Relaxed structures from a DFT study of Co2P (Pnma)

They can include metastable forms and reference structures, such as a clean host or a free molecule. Learned potentials proposed many of the starting structures, and made any amorphous part.

A crystal (Co2P, net moment 0.9 μB), relaxed in rev-vdW-DF2:
{"group": "Pnma", "cell": {"a": 5.487, "b": 3.497, "c": 6.57}, "sites": [["Co", "4c", 0.0324, 0.75, 0.3316], ["Co", "4c", 0.1445, 0.75, 0.9344], ["P", "4c", 0.2497, 0.25, 0.1207]]}

A crystal (Co2P, net moment 3.2 μB), relaxed in rev-vdW-DF2:
{"group": "P-62m", "cell": {"a": 5.706, "c": 3.391}, "sites": [["Co", "3f", 0, 0.741, 0], ["Co", "3g", 0, 0.3979, 0.5], ["P", "1b", 0, 0, 0.5], ["P", "2c", "1/3", "2/3", 0]]}
